Relaxed structures from a DFT study of interstitial Si inside the layer in free-standing monolayer 2H-WSe2

They can include metastable forms and reference structures, such as a clean host or a free molecule. Learned potentials proposed many of the starting structures, and made any amorphous part.

A slab (Se72SiW36, charge +1, net moment 1 μB), relaxed in HSE06:
109
Lattice="19.7233 0 0 -9.8616 17.0809 0 0 0 19" pbc="T T F"
Se -1.647 4.999 7.738
Se 4.729 16.014 7.744
Se 6.584 1.897 7.836
Se 9.866 1.893 7.834
Se 13.168 1.882 7.843
Se 0.014 2.124 7.841
Se 8.226 4.733 7.837
Se 11.517 4.726 7.841
Se 14.813 4.733 7.842
Se 4.94 4.75 7.838
Se 1.656 4.86 7.819
Se 3.305 7.621 7.833
Se 6.583 7.575 7.833
Se 9.867 7.561 7.833
Se 13.154 7.569 7.834
Se -3.303 7.657 7.832
Se 0.017 7.688 7.826
Se -4.921 10.426 7.824
Se 4.927 10.419 7.83
Se 8.217 10.396 7.838
Se 11.518 10.387 7.835
Se -1.646 10.464 7.828
Se 1.635 10.453 7.827
Se -6.53 13.207 7.822
Se 3.232 13.231 7.827
Se 6.536 13.233 7.842
Se 9.869 13.196 7.819
Se -3.28 13.272 7.834
Se -0.02 13.281 7.828
Se -8.039 16.033 7.774
Se 8.028 16.024 7.811
Se -4.865 16.099 7.814
Se -1.647 16.125 7.831
Se 1.582 16.114 7.834
Se 3.282 1.905 7.863
Se 16.547 1.851 7.913
W 18.393 0.797 9.5
W 8.228 2.838 9.5
W 11.516 2.825 9.5
W 14.814 2.836 9.5
W 4.947 2.852 9.5
W 1.695 3.01 9.5
W -1.585 3.304 9.5
W 3.304 5.735 9.5
W 6.583 5.686 9.5
W 9.87 5.674 9.5
W 13.167 5.677 9.5
W -3.29 5.775 9.5
W -0.001 5.821 9.5
W 4.947 8.538 9.5
W 8.226 8.506 9.5
W 11.51 8.501 9.5
W -1.643 8.59 9.5
W 1.661 8.583 9.5
W 14.78 8.556 9.5
W 6.562 11.346 9.5
W 9.873 11.328 9.5
W 13.171 11.334 9.5
W -3.29 11.383 9.5
W -0.007 11.397 9.5
W 3.273 11.36 9.5
W 8.217 14.111 9.5
W 11.559 14.08 9.499
W -4.917 14.21 9.5
W -1.648 14.23 9.5
W 1.61 14.212 9.5
W 4.844 14.18 9.5
Si 10.193 16.2 9.498
W 6.233 16.827 9.5
W -6.443 17.043 9.499
W 3.225 17.041 9.5
W -3.273 17.072 9.5
W -0.027 17.077 9.5
Se 3.282 1.904 11.137
Se 16.547 1.852 11.087
Se 6.584 1.897 11.164
Se 9.866 1.893 11.166
Se 13.168 1.883 11.157
Se 0.014 2.125 11.159
Se 4.94 4.75 11.162
Se 8.226 4.733 11.163
Se 11.517 4.726 11.159
Se 14.813 4.733 11.158
Se 1.656 4.86 11.181
Se 3.305 7.621 11.167
Se 6.583 7.575 11.167
Se 9.868 7.561 11.167
Se 13.154 7.569 11.166
Se -3.303 7.657 11.168
Se 0.017 7.688 11.174
Se -4.921 10.426 11.176
Se 4.927 10.419 11.17
Se 8.217 10.396 11.162
Se 11.518 10.387 11.165
Se -1.646 10.464 11.172
Se 1.635 10.453 11.173
Se -6.531 13.207 11.177
Se 3.232 13.231 11.173
Se 6.537 13.233 11.159
Se 9.869 13.197 11.18
Se -3.28 13.272 11.166
Se -0.02 13.281 11.172
Se -8.041 16.034 11.224
Se 8.028 16.024 11.189
Se -4.866 16.099 11.186
Se -1.648 16.125 11.169
Se 1.582 16.114 11.166
Se -1.647 4.999 11.262
Se 4.729 16.013 11.256

A slab (Se72SiW36, charge +1, net moment 1 μB), relaxed in HSE06:
109
Lattice="19.7233 0 0 -9.8616 17.0809 0 0 0 19" pbc="T T F"
Se -1.644 4.972 7.712
Se -8.081 16.034 7.74
Se 4.795 16.035 7.74
Se 3.301 1.89 7.842
Se 6.582 1.9 7.835
Se 9.855 1.9 7.835
Se 13.135 1.89 7.841
Se 4.929 4.745 7.842
Se 8.218 4.744 7.835
Se 11.508 4.745 7.842
Se 1.637 4.773 7.846
Se 14.799 4.774 7.846
Se 3.292 7.599 7.833
Se 6.576 7.582 7.835
Se 9.86 7.582 7.836
Se 13.145 7.599 7.833
Se -3.303 7.664 7.835
Se 0.016 7.664 7.835
Se 4.926 10.419 7.833
Se 8.219 10.421 7.839
Se 11.511 10.419 7.833
Se -4.925 10.451 7.83
Se -1.643 10.468 7.829
Se 1.639 10.451 7.829
Se -6.54 13.246 7.834
Se 3.253 13.247 7.834
Se 6.552 13.246 7.84
Se 9.885 13.246 7.84
Se -3.277 13.288 7.831
Se -0.01 13.288 7.831
Se -4.893 16.124 7.84
Se -1.643 16.13 7.829
Se 1.607 16.124 7.84
Se 0.03 1.914 7.862
Se 16.406 1.915 7.862
Se 8.219 16.036 7.864
W 6.597 0.003 9.5
W 9.84 0.003 9.5
Si 18.081 1.062 9.504
W 4.938 2.839 9.5
W 11.498 2.839 9.5
W 1.673 2.867 9.5
W 8.218 2.851 9.5
W 14.763 2.868 9.5
W -1.644 3.309 9.501
W 3.284 5.711 9.5
W 6.577 5.69 9.5
W 9.86 5.69 9.5
W 13.153 5.711 9.5
W -3.266 5.778 9.5
W -0.021 5.778 9.5
W 4.933 8.531 9.5
W 8.218 8.526 9.5
W 11.504 8.531 9.5
W -4.947 8.572 9.5
W -1.643 8.59 9.5
W 1.66 8.572 9.5
W -3.284 11.4 9.5
W -0.002 11.4 9.5
W 3.279 11.366 9.5
W 6.562 11.359 9.5
W 9.875 11.359 9.5
W 13.158 11.366 9.5
W 8.219 14.149 9.5
W -8.163 14.203 9.5
W -4.911 14.22 9.5
W -1.643 14.238 9.5
W 1.625 14.22 9.5
W 4.877 14.204 9.5
W -9.57 16.872 9.5
W 6.285 16.873 9.5
W -6.552 17.047 9.5
W 3.265 17.047 9.5
Se 0.031 1.915 11.14
Se 16.404 1.915 11.139
Se 8.218 16.035 11.138
Se 3.301 1.89 11.159
Se 6.582 1.9 11.166
Se 9.855 1.9 11.165
Se 13.135 1.89 11.158
Se 4.929 4.745 11.158
Se 8.218 4.744 11.165
Se 11.508 4.745 11.158
Se 1.637 4.774 11.154
Se 14.799 4.774 11.154
Se 3.292 7.599 11.167
Se 6.576 7.582 11.165
Se 9.861 7.582 11.165
Se 13.145 7.599 11.167
Se -3.303 7.664 11.165
Se 0.016 7.664 11.165
Se 4.926 10.419 11.167
Se 8.218 10.421 11.161
Se 11.511 10.419 11.167
Se -4.925 10.45 11.17
Se -1.643 10.467 11.171
Se 1.639 10.451 11.17
Se -6.54 13.246 11.167
Se 3.254 13.246 11.166
Se 6.551 13.246 11.16
Se 9.885 13.246 11.16
Se -3.277 13.288 11.169
Se -0.009 13.288 11.169
Se -4.893 16.124 11.16
Se -1.643 16.13 11.171
Se 1.607 16.124 11.16
Se -1.644 4.973 11.288
Se -8.08 16.034 11.261
Se 4.794 16.035 11.26

A slab (Se72SiW36), relaxed in HSE06:
109
Lattice="19.7233 0 0 -9.8616 17.0809 0 0 0 19" pbc="T T F"
Se -1.644 4.934 7.727
Se -8.054 16.038 7.73
Se 4.768 16.038 7.728
Se 3.315 1.885 7.844
Se 6.586 1.899 7.835
Se 9.851 1.899 7.835
Se 13.121 1.886 7.843
Se 4.933 4.746 7.843
Se 8.218 4.748 7.838
Se 11.503 4.747 7.843
Se 1.646 4.774 7.844
Se 14.79 4.775 7.843
Se -3.301 7.647 7.836
Se 0.014 7.646 7.836
Se 3.294 7.601 7.835
Se 6.577 7.591 7.838
Se 9.859 7.591 7.838
Se 13.143 7.601 7.835
Se -4.923 10.444 7.831
Se 1.637 10.443 7.831
Se 4.927 10.429 7.835
Se 8.219 10.437 7.844
Se 11.51 10.429 7.836
Se -1.643 10.455 7.832
Se -6.534 13.247 7.838
Se 3.247 13.247 7.837
Se -3.273 13.278 7.832
Se -0.013 13.278 7.832
Se 6.55 13.268 7.844
Se 9.886 13.269 7.845
Se -4.877 16.117 7.837
Se -1.643 16.124 7.831
Se 1.59 16.117 7.837
Se 0.05 1.926 7.875
Se 16.386 1.926 7.875
Se 8.219 16.074 7.876
W 6.602 0 9.501
W 9.835 0 9.501
Si 18.079 0.949 9.5
W 4.948 2.84 9.501
W 11.488 2.841 9.5
W 1.694 2.875 9.501
W 8.218 2.851 9.501
W 14.741 2.877 9.499
W -1.644 3.238 9.499
W 3.29 5.712 9.5
W 6.578 5.696 9.501
W 9.859 5.696 9.501
W 13.146 5.712 9.5
W -3.27 5.762 9.499
W -0.017 5.762 9.5
W 4.934 8.539 9.501
W 8.218 8.538 9.501
W 11.502 8.539 9.501
W -4.944 8.565 9.501
W -1.643 8.576 9.5
W 1.657 8.564 9.5
W -6.56 11.365 9.501
W -3.282 11.391 9.501
W -0.004 11.391 9.501
W 3.274 11.365 9.501
W 6.56 11.376 9.501
W 9.877 11.376 9.501
W -8.151 14.216 9.501
W -4.9 14.217 9.501
W -1.643 14.229 9.501
W 1.614 14.217 9.501
W 4.864 14.216 9.5
W 8.218 14.175 9.501
W -9.524 16.887 9.501
W 6.237 16.885 9.5
W -6.524 17.033 9.501
W 3.238 17.033 9.5
Se 0.048 1.928 11.125
Se 16.386 1.927 11.123
Se 8.218 16.074 11.125
Se 3.315 1.885 11.158
Se 6.586 1.899 11.166
Se 9.851 1.899 11.166
Se 13.122 1.886 11.157
Se 4.933 4.746 11.158
Se 8.218 4.748 11.164
Se 11.504 4.746 11.158
Se 1.646 4.775 11.157
Se 14.791 4.775 11.156
Se -3.3 7.646 11.164
Se 0.013 7.646 11.164
Se 3.294 7.601 11.166
Se 6.577 7.59 11.164
Se 9.859 7.591 11.164
Se 13.143 7.601 11.166
Se -4.923 10.443 11.171
Se 1.637 10.443 11.17
Se 4.926 10.429 11.166
Se 8.218 10.437 11.159
Se 11.51 10.429 11.167
Se -1.643 10.454 11.17
Se -6.534 13.248 11.165
Se 3.247 13.247 11.165
Se -3.273 13.278 11.17
Se -0.013 13.278 11.17
Se 6.55 13.269 11.158
Se 9.886 13.269 11.158
Se -4.877 16.117 11.165
Se -1.643 16.124 11.171
Se 1.591 16.117 11.164
Se -1.644 4.933 11.271
Se -8.054 16.038 11.273
Se 4.768 16.038 11.272

A slab (Se72SiW36, charge -1, net moment 1 μB), relaxed in r2SCAN+rVV10:
109
Lattice="19.7951 0 0 -9.8975 17.143 0 0 0 19" pbc="T T F"
Se -1.64 4.991 7.731
Se 4.73 16.066 7.737
Se 3.327 1.928 7.835
Se 6.617 1.904 7.835
Se 9.906 1.898 7.834
Se 13.221 1.873 7.846
Se 11.57 4.741 7.842
Se 14.878 4.75 7.841
Se 1.664 4.845 7.826
Se 4.963 4.772 7.84
Se 8.263 4.754 7.834
Se 3.311 7.64 7.827
Se 6.608 7.608 7.833
Se 9.907 7.598 7.834
Se 13.203 7.602 7.833
Se -3.31 7.676 7.833
Se 0.016 7.701 7.828
Se 8.247 10.45 7.837
Se 11.554 10.447 7.834
Se -4.94 10.469 7.825
Se -1.656 10.498 7.824
Se 1.633 10.483 7.824
Se 4.935 10.451 7.83
Se -6.548 13.267 7.805
Se -3.296 13.325 7.831
Se -0.029 13.321 7.825
Se 3.232 13.275 7.829
Se 6.528 13.266 7.817
Se 9.894 13.292 7.84
Se -8.071 16.126 7.753
Se 8.028 16.07 7.802
Se -4.899 16.172 7.823
Se -1.659 16.181 7.826
Se 1.573 16.162 7.826
Se 16.605 1.854 7.914
Se 0.031 2.078 7.853
W 3.419 0.024 9.499
W 18.458 0.758 9.5
W 11.564 2.831 9.5
W 14.875 2.845 9.5
W 4.971 2.86 9.499
W 8.264 2.853 9.5
W 1.748 2.967 9.499
W -1.581 3.291 9.5
W 6.616 5.712 9.499
W 9.913 5.698 9.5
W 13.221 5.703 9.5
W -3.273 5.787 9.5
W -0.004 5.823 9.5
W 3.31 5.758 9.499
W 8.255 8.549 9.499
W 11.555 8.547 9.5
W -4.959 8.588 9.5
W -1.651 8.62 9.5
W 1.667 8.607 9.5
W 4.955 8.564 9.5
W -6.578 11.392 9.499
W -3.299 11.428 9.5
W -0.015 11.431 9.5
W 3.273 11.394 9.5
W 6.573 11.391 9.499
W 9.904 11.391 9.499
W -8.145 14.168 9.499
W 4.858 14.225 9.5
W 8.158 14.169 9.499
W -4.94 14.26 9.499
W -1.657 14.28 9.5
W 1.598 14.26 9.5
Si 10.261 16.256 9.499
W 6.229 16.889 9.5
W -3.281 17.129 9.499
W -0.033 17.133 9.5
W 3.222 17.066 9.5
Se 16.605 1.854 11.086
Se 0.032 2.078 11.146
Se 3.327 1.927 11.163
Se 6.617 1.903 11.164
Se 9.906 1.898 11.166
Se 13.221 1.873 11.154
Se 11.57 4.741 11.158
Se 1.664 4.845 11.173
Se 4.963 4.772 11.159
Se 8.263 4.754 11.165
Se 14.878 4.75 11.159
Se 3.311 7.64 11.172
Se 6.608 7.608 11.167
Se 9.907 7.598 11.165
Se 13.203 7.603 11.167
Se -3.31 7.677 11.167
Se 0.016 7.701 11.171
Se 11.554 10.447 11.164
Se -4.94 10.469 11.174
Se -1.657 10.498 11.176
Se 1.633 10.483 11.176
Se 4.935 10.451 11.17
Se 8.247 10.45 11.162
Se -6.549 13.267 11.193
Se -3.297 13.326 11.168
Se -0.03 13.321 11.175
Se 3.232 13.275 11.17
Se 6.528 13.266 11.182
Se 9.894 13.292 11.158
Se -8.071 16.126 11.245
Se 8.028 16.069 11.197
Se -4.899 16.172 11.175
Se -1.66 16.181 11.173
Se 1.573 16.162 11.173
Se -1.64 4.992 11.269
Se 4.73 16.065 11.263

A slab (Se72SiW36, charge -1, net moment 1 μB), relaxed in r2SCAN+rVV10:
109
Lattice="19.7951 0 0 -9.8975 17.143 0 0 0 19" pbc="T T F"
Se -1.645 4.941 7.715
Se -8.094 16.11 7.704
Se 4.802 16.109 7.703
Se 3.325 1.888 7.846
Se 6.609 1.908 7.835
Se 9.894 1.908 7.834
Se 13.178 1.887 7.846
Se 1.653 4.792 7.84
Se 4.954 4.766 7.835
Se 8.252 4.766 7.836
Se 11.55 4.766 7.835
Se 14.849 4.792 7.841
Se 3.308 7.627 7.835
Se 6.604 7.62 7.836
Se 9.899 7.619 7.836
Se 13.194 7.628 7.834
Se -3.312 7.67 7.841
Se 0.019 7.67 7.839
Se -4.936 10.487 7.821
Se -1.646 10.492 7.83
Se 1.645 10.486 7.823
Se 4.948 10.467 7.83
Se 8.252 10.478 7.837
Se 11.555 10.467 7.83
Se -6.56 13.297 7.838
Se -3.284 13.328 7.83
Se -0.008 13.328 7.829
Se 3.267 13.298 7.837
Se 6.574 13.323 7.848
Se 9.929 13.322 7.848
Se -4.896 16.176 7.833
Se -1.646 16.186 7.829
Se 1.604 16.176 7.833
Se 0.055 1.931 7.867
Se 16.447 1.93 7.866
Se 8.25 16.134 7.857
W 6.624 -0.001 9.5
W 9.88 0 9.5
Si 18.148 0.951 9.499
W 1.7 2.891 9.5
W 4.966 2.863 9.5
W 8.252 2.862 9.5
W 11.535 2.863 9.5
W 14.804 2.89 9.5
W -1.647 3.252 9.5
W 3.307 5.726 9.5
W 6.601 5.715 9.5
W 9.903 5.715 9.5
W 13.196 5.728 9.5
W -3.269 5.767 9.5
W -0.022 5.769 9.5
W -4.962 8.61 9.5
W -1.646 8.607 9.5
W 1.668 8.608 9.5
W 4.955 8.575 9.5
W 8.252 8.577 9.5
W 11.548 8.575 9.5
W -6.58 11.396 9.5
W -3.294 11.431 9.5
W 0.002 11.431 9.5
W 3.29 11.399 9.5
W 6.587 11.409 9.5
W 9.917 11.41 9.5
W 8.251 14.243 9.5
W -8.177 14.304 9.5
W -4.917 14.274 9.5
W -1.646 14.286 9.5
W 1.625 14.274 9.5
W 4.883 14.304 9.5
W -9.554 16.937 9.5
W 6.261 16.937 9.5
W -6.562 17.079 9.5
W 3.271 17.076 9.5
Se 0.055 1.931 11.133
Se 16.448 1.93 11.134
Se 8.25 16.134 11.142
Se 3.325 1.888 11.154
Se 6.609 1.908 11.165
Se 9.894 1.908 11.166
Se 13.178 1.887 11.154
Se 1.653 4.792 11.16
Se 4.954 4.766 11.165
Se 8.251 4.766 11.163
Se 11.55 4.766 11.165
Se 14.849 4.792 11.16
Se 3.309 7.627 11.165
Se 6.604 7.62 11.164
Se 9.899 7.619 11.164
Se 13.194 7.628 11.166
Se -3.312 7.67 11.16
Se 0.019 7.67 11.161
Se -4.936 10.487 11.179
Se -1.646 10.492 11.17
Se 1.645 10.486 11.177
Se 4.948 10.467 11.17
Se 8.252 10.478 11.163
Se 11.555 10.467 11.17
Se -6.56 13.297 11.161
Se -3.284 13.328 11.17
Se -0.008 13.328 11.171
Se 3.267 13.298 11.163
Se 6.574 13.323 11.151
Se 9.929 13.322 11.152
Se -4.896 16.176 11.167
Se -1.646 16.186 11.171
Se 1.604 16.176 11.167
Se -1.645 4.94 11.285
Se -8.094 16.11 11.296
Se 4.802 16.109 11.297

A slab (Se72SiW36, charge -1, net moment 1 μB), relaxed in r2SCAN+rVV10:
109
Lattice="19.7951 0 0 -9.8975 17.143 0 0 0 19" pbc="T T F"
Se -8.025 16.056 7.636
Se -1.645 4.993 7.734
Se 4.746 16.062 7.734
Se 6.615 1.904 7.829
Se 9.908 1.898 7.835
Se 13.224 1.871 7.843
Se 0.014 2.111 7.828
Se 11.573 4.741 7.841
Se 14.883 4.746 7.843
Se 1.663 4.849 7.82
Se 4.961 4.76 7.842
Se 8.263 4.754 7.835
Se 3.311 7.636 7.829
Se 6.609 7.606 7.832
Se 9.907 7.6 7.835
Se 13.202 7.604 7.835
Se -3.314 7.682 7.829
Se 0.012 7.699 7.829
Se 4.934 10.448 7.829
Se -4.944 10.475 7.825
Se -1.658 10.499 7.824
Se 1.632 10.48 7.823
Se 8.25 10.457 7.843
Se 11.551 10.453 7.829
Se -6.558 13.277 7.831
Se -3.294 13.324 7.826
Se -0.029 13.32 7.824
Se 3.231 13.273 7.829
Se 6.523 13.268 7.819
Se 8.07 16.065 7.83
Se -4.886 16.175 7.83
Se -1.652 16.178 7.825
Se 1.583 16.163 7.829
Se 16.613 1.831 7.916
Se 3.301 1.912 7.852
Se 9.887 13.318 7.853
W 6.633 0 9.5
W 18.495 0.745 9.499
W 4.971 2.845 9.5
W 11.567 2.83 9.499
W 14.878 2.833 9.499
W 8.259 2.852 9.5
W 1.715 2.982 9.499
W -1.599 3.285 9.499
W 3.308 5.749 9.5
W 6.614 5.71 9.5
W 9.915 5.698 9.499
W 13.224 5.702 9.499
W -3.269 5.797 9.499
W -0.001 5.817 9.499
W 8.254 8.55 9.5
W -4.959 8.593 9.499
W -1.657 8.62 9.499
W 1.664 8.604 9.499
W 4.957 8.56 9.5
W 11.552 8.555 9.5
W -3.301 11.432 9.5
W -0.014 11.43 9.499
W 3.272 11.391 9.5
W 6.566 11.393 9.5
W 9.914 11.405 9.5
W 13.209 11.389 9.5
W -8.18 14.225 9.5
W 4.854 14.225 9.499
W 8.165 14.155 9.5
W -4.923 14.265 9.5
W -1.659 14.276 9.5
W 1.599 14.258 9.499
Si -9.123 16.694 9.5
W 6.248 16.875 9.499
W -6.517 17.106 9.5
W -0.029 17.132 9.499
W 3.238 17.066 9.499
Se 16.612 1.831 11.081
Se 3.301 1.912 11.147
Se 9.887 13.318 11.147
Se 6.616 1.904 11.171
Se 9.908 1.898 11.163
Se 13.224 1.871 11.155
Se 0.014 2.111 11.17
Se 11.573 4.74 11.157
Se 14.883 4.745 11.155
Se 1.663 4.849 11.179
Se 4.961 4.76 11.157
Se 8.264 4.754 11.164
Se 3.311 7.636 11.17
Se 6.609 7.606 11.167
Se 9.907 7.6 11.164
Se 13.202 7.604 11.163
Se -3.314 7.681 11.169
Se 0.012 7.699 11.17
Se 4.934 10.448 11.17
Se -4.944 10.475 11.174
Se -1.658 10.498 11.175
Se 1.632 10.48 11.176
Se 8.249 10.457 11.157
Se 11.551 10.452 11.171
Se -6.558 13.277 11.17
Se -3.294 13.324 11.174
Se -0.028 13.32 11.175
Se 3.231 13.274 11.17
Se 6.523 13.268 11.18
Se 8.07 16.066 11.169
Se -4.886 16.175 11.17
Se -1.652 16.178 11.174
Se 1.583 16.163 11.17
Se -1.646 4.993 11.264
Se 4.746 16.062 11.264
Se -8.026 16.056 11.364

A slab (Se72SiW36, charge -1, net moment 1 μB), relaxed in HSE06:
109
Lattice="19.7233 0 0 -9.8616 17.0809 0 0 0 19" pbc="T T F"
Se -1.644 4.927 7.724
Se -8.061 16.041 7.715
Se 4.774 16.041 7.713
Se 3.31 1.876 7.85
Se 6.582 1.897 7.838
Se 9.853 1.897 7.838
Se 4.932 4.745 7.839
Se 8.218 4.745 7.84
Se 11.504 4.745 7.84
Se 1.644 4.773 7.844
Se 14.792 4.773 7.844
Se -3.303 7.642 7.842
Se 0.015 7.642 7.842
Se 3.293 7.596 7.838
Se 6.577 7.587 7.84
Se 9.859 7.587 7.84
Se 13.142 7.597 7.838
Se -4.922 10.444 7.826
Se 1.635 10.444 7.827
Se 4.926 10.425 7.834
Se 8.218 10.436 7.842
Se 11.51 10.424 7.833
Se -1.644 10.451 7.832
Se -6.536 13.243 7.841
Se 3.248 13.243 7.84
Se -3.275 13.275 7.833
Se -0.013 13.275 7.833
Se -4.879 16.112 7.836
Se -1.643 16.123 7.833
Se 1.591 16.112 7.835
Se 0.051 1.918 7.877
Se 13.126 1.876 7.85
Se 16.384 1.918 7.876
Se 6.546 13.269 7.852
Se 9.889 13.268 7.851
Se 8.217 16.072 7.866
Si 18.079 0.944 9.5
W 4.946 2.847 9.5
W 8.218 2.848 9.5
W 11.488 2.847 9.5
W 1.694 2.879 9.5
W 14.743 2.879 9.5
W -1.645 3.236 9.5
W -3.266 5.75 9.5
W -0.022 5.75 9.5
W 3.291 5.703 9.5
W 6.574 5.69 9.5
W 9.862 5.69 9.5
W 13.145 5.704 9.5
W 4.934 8.54 9.5
W 8.218 8.54 9.5
W 11.502 8.539 9.5
W -4.947 8.573 9.5
W -1.644 8.575 9.5
W 1.659 8.573 9.5
W -3.285 11.386 9.5
W -0.003 11.386 9.5
W 3.274 11.353 9.5
W 6.557 11.364 9.5
W 9.879 11.365 9.5
W 13.163 11.352 9.5
W -8.148 14.237 9.5
W -4.901 14.218 9.5
W -1.644 14.23 9.5
W 1.613 14.218 9.5
W 4.859 14.239 9.5
W 8.218 14.183 9.5
W -9.526 16.869 9.5
W 6.237 16.871 9.5
W -6.534 17.013 9.5
W 3.247 17.012 9.5
W -3.265 17.075 9.5
W -0.022 17.076 9.5
Se 0.051 1.919 11.123
Se 13.126 1.876 11.15
Se 16.384 1.918 11.124
Se 6.546 13.269 11.148
Se 9.889 13.269 11.149
Se 8.217 16.072 11.134
Se 3.31 1.876 11.15
Se 6.582 1.897 11.162
Se 9.853 1.897 11.162
Se 4.932 4.745 11.161
Se 8.218 4.744 11.16
Se 11.504 4.745 11.16
Se 1.644 4.773 11.156
Se 14.792 4.773 11.156
Se -3.303 7.642 11.158
Se 0.014 7.642 11.158
Se 3.293 7.596 11.162
Se 6.577 7.587 11.16
Se 9.859 7.587 11.16
Se 13.142 7.597 11.162
Se -4.922 10.444 11.174
Se 1.635 10.444 11.173
Se 4.926 10.425 11.167
Se 8.218 10.436 11.158
Se 11.51 10.424 11.167
Se -1.644 10.451 11.168
Se -6.536 13.243 11.159
Se 3.248 13.243 11.16
Se -3.275 13.275 11.167
Se -0.013 13.275 11.167
Se -4.879 16.112 11.165
Se -1.643 16.123 11.167
Se 1.592 16.112 11.165
Se -1.644 4.927 11.276
Se -8.061 16.041 11.285
Se 4.774 16.042 11.287

A slab (Se72SiW36, charge -1, net moment 1 μB), relaxed in HSE06:
109
Lattice="19.7233 0 0 -9.8616 17.0809 0 0 0 19" pbc="T T F"
Se -1.629 4.998 7.741
Se -7.999 16.006 7.661
Se 4.719 15.993 7.741
Se 6.601 1.901 7.834
Se 9.879 1.893 7.841
Se 0.015 2.12 7.845
Se 4.953 4.75 7.848
Se 8.244 4.74 7.841
Se 11.542 4.724 7.847
Se 1.665 4.837 7.83
Se 3.306 7.614 7.834
Se 6.593 7.581 7.838
Se 9.879 7.573 7.841
Se 13.162 7.579 7.841
Se -3.296 7.67 7.831
Se 0.02 7.684 7.833
Se -4.923 10.445 7.831
Se 1.631 10.446 7.829
Se 4.921 10.412 7.834
Se 8.225 10.418 7.848
Se 11.517 10.414 7.834
Se -1.648 10.469 7.83
Se -6.534 13.236 7.834
Se 3.218 13.223 7.833
Se 6.506 13.221 7.83
Se -3.281 13.282 7.831
Se -0.028 13.275 7.83
Se 8.034 16.009 7.845
Se -4.867 16.123 7.834
Se -1.645 16.123 7.831
Se 1.572 16.101 7.831
Se 16.567 1.823 7.923
Se 3.303 1.916 7.852
Se 13.182 1.859 7.852
Se 14.843 4.736 7.852
Se 9.854 13.263 7.852
W 6.611 0.004 9.501
W 18.409 0.759 9.5
W 4.963 2.84 9.501
W 8.239 2.845 9.502
W 11.531 2.821 9.502
W 14.829 2.826 9.501
W 1.728 2.97 9.501
W -1.59 3.296 9.501
W 3.306 5.735 9.502
W 6.601 5.692 9.502
W 9.89 5.678 9.502
W 13.185 5.685 9.502
W -3.242 5.799 9.501
W 0.009 5.813 9.501
W 4.946 8.532 9.502
W 8.233 8.519 9.502
W 11.518 8.524 9.502
W -4.935 8.57 9.502
W -1.645 8.599 9.502
W 1.665 8.579 9.502
W -3.286 11.398 9.502
W -0.01 11.394 9.502
W 3.264 11.35 9.502
W 6.548 11.351 9.502
W 9.884 11.363 9.501
W 13.164 11.355 9.501
W 8.154 14.1 9.501
W -8.157 14.165 9.5
W -4.906 14.22 9.501
W -1.652 14.229 9.502
W 1.593 14.207 9.502
W 4.833 14.167 9.501
Si -9.114 16.646 9.5
W 6.212 16.811 9.501
W 3.219 16.99 9.501
W -6.484 17.064 9.5
W -0.027 17.071 9.502
Se 16.567 1.823 11.079
Se 3.303 1.916 11.15
Se 9.855 13.263 11.15
Se 6.601 1.901 11.169
Se 9.879 1.893 11.162
Se 13.183 1.859 11.151
Se 0.015 2.119 11.156
Se 4.953 4.749 11.155
Se 8.244 4.739 11.163
Se 11.542 4.724 11.157
Se 14.844 4.736 11.15
Se 1.665 4.836 11.173
Se 3.306 7.614 11.169
Se 6.593 7.581 11.166
Se 9.88 7.573 11.163
Se 13.162 7.579 11.162
Se -3.296 7.669 11.172
Se 0.02 7.684 11.17
Se -4.923 10.445 11.172
Se 1.631 10.446 11.175
Se 4.921 10.412 11.169
Se 8.225 10.418 11.155
Se 11.517 10.415 11.169
Se -1.649 10.469 11.174
Se -6.535 13.236 11.168
Se 3.218 13.223 11.17
Se 6.506 13.222 11.173
Se -3.282 13.283 11.172
Se -0.028 13.275 11.174
Se 8.034 16.009 11.157
Se -4.868 16.123 11.168
Se -1.645 16.123 11.172
Se 1.573 16.101 11.172
Se -1.629 4.998 11.262
Se -8 16.007 11.339
Se 4.72 15.993 11.262
